Relaxed structures: I4/mmm HfH2(101) on F-43m ZnS(100)

6 cells of HfH2(101) on 4 of ZnS(100), with [10-1] along [001]; the film is strained by +3.8% and −2.7% in the plane and +0.0% along its normal. The learned potential PET-MAD placed the film on the substrate, for up to three pairs of terminations. DFT then relaxed up to 6 Å on each side of the interface, with the rest of the substrate held and the rest of the film rigid, and the same atoms of each slab alone.

The interface (48 H, 24 Hf, 28 S and 28 Zn atoms), relaxed in r2SCAN+rVV10:
128
Lattice="3.7975 3.7975 0 -7.595 7.595 0 0 0 43.2" pbc="T T F"
S -0.005 1.899 6.883
S -3.802 5.696 6.883
Zn -0.004 0.452 8.493
Zn -0.002 3.349 8.491
Zn -3.801 4.25 8.493
Zn -3.8 7.146 8.491
S -1.902 3.8 9.754
S 1.893 3.801 9.756
S -5.699 7.598 9.754
S -1.905 7.598 9.756
Zn -1.876 5.699 11.109
Zn 1.87 5.699 11.11
Zn -5.673 9.497 11.109
Zn -1.927 9.497 11.11
S -0.003 1.899 12.436
S -3.8 5.696 12.436
S -0.003 5.697 12.465
S -3.8 9.494 12.465
Zn 0 0 13.791
Zn -3.798 3.798 13.791
Zn 0 3.798 13.791
Zn -3.798 7.595 13.791
S -1.899 3.797 15.134
S 1.899 3.797 15.134
S -5.696 7.595 15.134
S -1.899 7.595 15.134
Zn -1.899 1.899 16.477
Zn 1.899 1.899 16.477
Zn -5.696 5.696 16.477
Zn -1.899 5.696 16.477
S 0 1.899 17.819
S -3.798 5.696 17.819
S 0 5.696 17.819
S -3.798 9.494 17.819
Zn 0 0 19.162
Zn -3.798 3.798 19.162
Zn 0 3.798 19.162
Zn -3.798 7.595 19.162
S -1.882 3.729 20.476
S -1.89 7.613 20.502
S -5.709 7.673 20.459
S 1.886 3.776 20.554
Zn -1.8 5.627 21.746
Zn -5.726 5.802 21.753
Zn -1.864 1.896 21.905
Zn 1.817 1.861 21.938
S -3.751 5.751 22.954
S -0.001 5.672 23.224
S -3.782 9.554 23.172
S -0.057 1.791 23.366
Zn -3.134 7.626 24.285
Zn -0.529 7.688 24.306
Zn 0.461 3.752 24.613
Zn 3.076 3.581 24.749
S -2.32 4.449 25.54
S -5.073 7.104 25.55
H -1.006 1.017 26.654
H -5.601 9.21 26.775
H -0.316 3.988 26.874
H 0.073 6.988 26.904
H -2.547 9.608 26.9
Hf -4.438 5.117 27.12
H -3.06 6.485 27.087
Hf 1.517 3.429 27.278
Hf -1.765 2.739 27.392
Hf -1.239 5.757 27.426
Hf -6.838 7.799 27.375
Hf -3.816 8.31 27.397
H 0.104 2.063 28.066
H -2.641 4.485 28.147
H 0.686 5.182 28.081
H -5.098 6.943 28.143
H -1.92 7.654 28.086
H -4.371 10.22 28.09
H -4.448 5.115 29.319
H -1.885 2.605 29.415
H 1.278 3.252 29.402
H -1.284 5.764 29.433
H -6.961 7.67 29.4
H -3.806 8.279 29.417
Hf -0.043 1.924 30.087
Hf -2.622 4.432 30.087
Hf 0.576 5.069 30.107
Hf -5.133 6.943 30.085
Hf -1.956 7.621 30.122
Hf -4.505 10.136 30.102
H -0.795 3.717 30.768
H 2.386 4.356 30.768
H -3.323 6.247 30.751
H -0.166 6.866 30.77
H -5.848 8.767 30.762
H -2.706 9.407 30.768
H -0.246 1.724 32.116
H -2.777 4.256 32.116
H 0.387 4.889 32.116
H -5.309 6.788 32.116
H -2.144 7.421 32.116
H -4.676 9.952 32.116
Hf -0.963 3.543 32.779
Hf 2.202 4.176 32.779
Hf -3.495 6.075 32.779
Hf -0.33 6.708 32.779
Hf -6.026 8.607 32.779
Hf -2.862 9.24 32.779
H 0.857 2.828 33.506
H -1.674 5.359 33.506
H 1.49 5.992 33.506
H -4.206 7.891 33.506
H -1.041 8.524 33.506
H -3.573 11.056 33.506
H -1.109 3.391 34.851
H 2.056 4.024 34.851
H -3.64 5.923 34.851
H -0.476 6.556 34.851
H -6.172 8.455 34.851
H -3.008 9.088 34.851
Hf 0.693 2.663 35.522
Hf -1.839 5.194 35.522
Hf 1.326 5.827 35.522
Hf -4.37 7.726 35.522
Hf -1.206 8.359 35.522
Hf -3.737 10.89 35.522
H -0.624 1.352 36.335
H -3.155 3.884 36.335
H 0.009 4.517 36.335
H -5.687 6.415 36.335
H -2.522 7.048 36.335
H -5.054 9.58 36.335

The strained slab of I4/mmm HfH2(101) alone (48 H and 24 Hf atoms), relaxed in r2SCAN+rVV10:
72
Lattice="3.7975 3.7975 0 -7.595 7.595 0 0 0 23.04" pbc="T T F"
H -0.956 1.056 6.643
H -3.488 3.587 6.643
H -0.323 4.22 6.643
H -6.019 6.119 6.643
H -2.855 6.752 6.643
H -5.387 9.284 6.643
Hf -1.625 2.918 7.511
Hf 1.539 3.55 7.511
Hf -4.157 5.449 7.511
Hf -0.993 6.082 7.511
Hf -6.689 7.981 7.511
Hf -3.524 8.614 7.511
H 0.175 2.186 8.105
H -2.357 4.718 8.105
H 0.808 5.351 8.105
H -4.888 7.249 8.105
H -1.724 7.882 8.105
H -4.255 10.414 8.105
H -1.817 2.72 9.472
H 1.347 3.353 9.472
H -4.349 5.252 9.472
H -1.184 5.885 9.472
H -6.88 7.784 9.472
H -3.716 8.417 9.472
Hf -0.018 1.986 10.178
Hf -2.55 4.518 10.178
Hf 0.614 5.151 10.178
Hf -5.082 7.05 10.178
Hf -1.917 7.683 10.178
Hf -4.449 10.214 10.178
H -0.736 3.8 10.847
H 2.429 4.433 10.847
H -3.267 6.332 10.847
H -0.103 6.965 10.847
H -5.799 8.864 10.847
H -2.634 9.497 10.847
H -0.205 1.789 12.193
H -2.736 4.321 12.193
H 0.428 4.954 12.193
H -5.268 6.852 12.193
H -2.104 7.485 12.193
H -4.635 10.017 12.193
Hf -0.922 3.608 12.856
Hf 2.242 4.241 12.856
Hf -3.454 6.14 12.856
Hf -0.289 6.773 12.856
Hf -5.985 8.671 12.856
Hf -2.821 9.304 12.856
H 0.898 2.892 13.584
H -1.634 5.424 13.584
H 1.531 6.057 13.584
H -4.165 7.956 13.584
H -1.001 8.589 13.584
H -3.532 11.12 13.584
H -1.068 3.456 14.929
H 2.097 4.089 14.929
H -3.6 5.988 14.929
H -0.435 6.621 14.929
H -6.131 8.52 14.929
H -2.967 9.152 14.929
Hf 0.734 2.727 15.599
Hf -1.798 5.259 15.599
Hf 1.367 5.892 15.599
Hf -4.329 7.79 15.599
Hf -1.165 8.423 15.599
Hf -3.696 10.955 15.599
H -0.583 1.417 16.412
H -3.114 3.948 16.412
H 0.05 4.581 16.412
H -5.646 6.48 16.412
H -2.481 7.113 16.412
H -5.013 9.645 16.412

The interface (48 H, 24 Hf, 28 S and 28 Zn atoms), relaxed in r2SCAN+rVV10:
128
Lattice="3.7975 3.7975 0 -7.595 7.595 0 0 0 43.2" pbc="T T F"
Zn 1.893 1.901 7.49
Zn -1.904 5.698 7.49
S -0.215 1.901 7.69
S -4.012 5.699 7.69
S 0.205 5.699 7.686
S -3.593 9.496 7.686
Zn -0.002 0.001 9.077
Zn -3.799 3.799 9.077
Zn -0.002 3.801 9.077
Zn -3.8 7.598 9.077
S -1.901 3.815 10.429
S 1.896 3.783 10.427
S -5.698 7.613 10.429
S -1.901 7.58 10.427
Zn -1.898 1.899 11.767
Zn 1.899 1.901 11.789
Zn -5.696 5.696 11.767
Zn -1.898 5.698 11.789
S 0 1.899 13.111
S -3.798 5.696 13.111
S 0 5.696 13.111
S -3.798 9.494 13.111
Zn 0 0 14.453
Zn -3.798 3.798 14.453
Zn 0 3.798 14.453
Zn -3.798 7.595 14.453
S -1.899 3.797 15.796
S 1.899 3.797 15.796
S -5.696 7.595 15.796
S -1.899 7.595 15.796
Zn -1.899 1.899 17.139
Zn 1.899 1.899 17.139
Zn -5.696 5.696 17.139
Zn -1.899 5.696 17.139
S 0 1.899 18.481
S -3.798 5.696 18.481
S 0 5.696 18.481
S -3.798 9.494 18.481
Zn -3.762 3.792 19.839
Zn -0.025 3.8 19.823
Zn -7.571 7.599 19.809
Zn -3.751 7.59 19.793
S 1.901 3.824 21.124
S -5.645 7.572 21.097
S -1.882 3.799 21.23
S -1.88 7.556 21.159
Zn -5.609 9.507 22.384
Zn 1.903 5.673 22.548
Zn -1.885 9.453 22.454
Zn -1.911 5.717 22.6
S 0.161 1.523 23.774
S -3.731 9.736 23.793
S -3.879 5.696 23.908
S 0.014 5.732 23.921
Zn -4.505 7.787 24.508
Zn 0.231 3.574 24.656
H -2.737 7.484 26.005
H 2.198 2.607 26.068
H -6.044 6.866 26.051
H -1.095 1.911 26.189
H -3.366 4.273 26.175
H -0.301 5.027 26.413
Hf 0.854 1.213 26.541
Hf -3.59 9.355 26.625
Hf -4.124 6.161 26.651
Hf -0.963 6.835 26.86
Hf -1.588 3.743 27.004
Hf 1.553 4.335 26.994
H 3.412 3.612 27.408
H -4.918 8.006 27.414
H -1.727 8.68 27.396
H 0.228 2.922 27.549
H -2.359 5.54 27.502
H 0.843 6.171 27.54
H 0.819 1.01 28.708
H -4.285 6.109 28.745
H -3.636 9.274 28.716
H -1.135 6.746 28.841
H -1.754 3.55 28.936
H 1.436 4.143 28.92
Hf -4.966 7.934 29.438
Hf 0.08 2.79 29.53
Hf 3.3 3.485 29.496
Hf -2.472 5.401 29.532
Hf -1.822 8.579 29.476
Hf 0.687 6.002 29.566
H -6.305 6.571 30.144
H -1.287 1.463 30.187
H 1.92 2.123 30.151
H -3.826 4.035 30.179
H -0.658 4.634 30.197
H -3.177 7.218 30.151
H -0.11 2.646 31.52
H 3.055 3.279 31.52
H -2.642 5.178 31.52
H 0.523 5.81 31.52
H -5.173 7.709 31.52
H -2.009 8.342 31.52
Hf 1.704 1.933 32.183
Hf -0.827 4.465 32.183
Hf 2.337 5.098 32.183
Hf -3.359 6.996 32.183
Hf -0.194 7.629 32.183
Hf -2.726 10.161 32.183
H 0.36 0.585 32.911
H -2.172 3.116 32.911
H 0.993 3.749 32.911
H -4.703 5.648 32.911
H -1.539 6.281 32.911
H -4.07 8.812 32.911
H 1.559 1.781 34.256
H -0.973 4.313 34.256
H 2.191 4.946 34.256
H -3.505 6.845 34.256
H -0.34 7.477 34.256
H -2.872 10.009 34.256
Hf 0.196 0.419 34.927
Hf -2.336 2.951 34.927
Hf 0.829 3.584 34.927
Hf -4.867 5.483 34.927
Hf -1.703 6.115 34.927
Hf -4.234 8.647 34.927
H -0.488 2.273 35.739
H 2.677 2.906 35.739
H -3.019 4.805 35.739
H 0.145 5.438 35.739
H -5.551 7.337 35.739
H -2.387 7.97 35.739
